Relaxed structures from a DFT study of a free-standing (100) film of 7 cation layers cut from antipolar orthorhombic (Pbca) Hf0.5Zr0.5O2; indexed on a 10.0 × 5.2 × 5.1 Å cell, Hf and Zr in alternate planes, bare

They can include metastable forms, forms that only their symmetry keeps from distorting, and reference structures, such as a clean host or a free molecule. Many lattices were held, and may come from another functional. Learned potentials proposed many of the starting structures, and made any amorphous part.

A film (7 Hf, 28 O and 7 Zr atoms), relaxed in r2SCAN+rVV10:
42
Lattice="5.0634 0 0 0 5.2385 0 0 0 31.1" pbc="T T F"
O 2.328 1.108 6.999
O 4.903 3.803 7.166
Hf 1.158 2.38 7.96
Zr 3.625 5.062 8.029
O 4.695 1.398 8.79
O 2.245 3.788 8.978
O 2.178 1.215 9.55
O 4.679 4.083 9.807
Zr 3.612 2.401 10.483
Hf 1.218 4.984 10.733
O 0.018 1.394 11.589
O 2.499 3.645 11.701
O 2.495 0.991 11.965
O 0.131 4.024 12.331
Hf 1.317 2.462 13.101
Zr 3.922 0.154 13.165
O 3.181 2.096 14.047
O 0.589 0.814 14.142
O 3.097 4.641 14.828
O 0.647 3.368 14.869
Zr 3.82 2.833 15.804
Hf 1.272 5.099 15.843
O 2.509 1.41 16.746
O 5.052 1.305 16.768
O 2.532 3.919 17.194
O 0.01 4.048 17.221
Hf 1.237 2.483 18.13
Zr 3.766 0.244 18.151
O 1.854 0.72 19.09
O 4.402 2.053 19.068
O 1.878 3.355 19.88
O 4.425 4.657 19.914
Zr 3.786 2.906 20.838
Hf 1.248 5.068 20.85
O 2.487 1.349 21.677
O 5.031 1.379 21.679
O 0.03 3.88 22.286
O 2.542 4.09 22.283
Hf 1.333 2.354 23.062
Zr 3.858 0.415 23.154
O 0.461 0.899 24.101
O 2.984 1.907 24.092

A film (7 Hf, 28 O and 7 Zr atoms), relaxed in r2SCAN+rVV10:
42
Lattice="5.0634 0 0 0 5.2385 0 0 0 30.9" pbc="T T F"
O 2.119 3.263 6.977
O 4.77 0.445 7.215
Hf 0.978 2.006 7.945
Zr 3.425 4.511 8.017
O 4.311 2.646 8.681
O 1.98 0.556 8.879
O 1.831 3.23 9.656
O 4.306 4.742 9.922
Zr 3.728 2.764 10.674
Hf 1.199 4.963 10.656
O 2.497 1.189 11.581
O 0.014 1.368 11.553
O 2.494 3.914 12.031
O 5.056 3.822 12.078
Zr 3.801 0.138 12.943
Hf 1.271 2.381 12.974
O 0.639 0.624 13.911
O 3.176 1.944 13.885
O 0.654 3.242 14.722
O 3.16 4.565 14.71
Zr 3.8 2.764 15.651
Hf 1.271 5.011 15.663
O 5.043 1.209 16.58
O 2.494 1.325 16.576
O 2.515 3.826 17.039
O 5.063 3.953 17.049
Zr 3.756 0.152 17.971
Hf 1.221 2.387 17.961
O 1.839 0.624 18.916
O 4.386 1.959 18.889
O 1.86 3.257 19.711
O 4.408 4.563 19.737
Zr 3.771 2.813 20.662
Hf 1.232 4.975 20.675
O 2.472 1.254 21.502
O 5.016 1.286 21.501
O 0.014 3.786 22.11
O 2.527 3.997 22.108
Hf 1.318 2.261 22.885
Zr 3.843 0.323 22.978
O 0.446 0.807 23.923
O 2.968 1.814 23.916
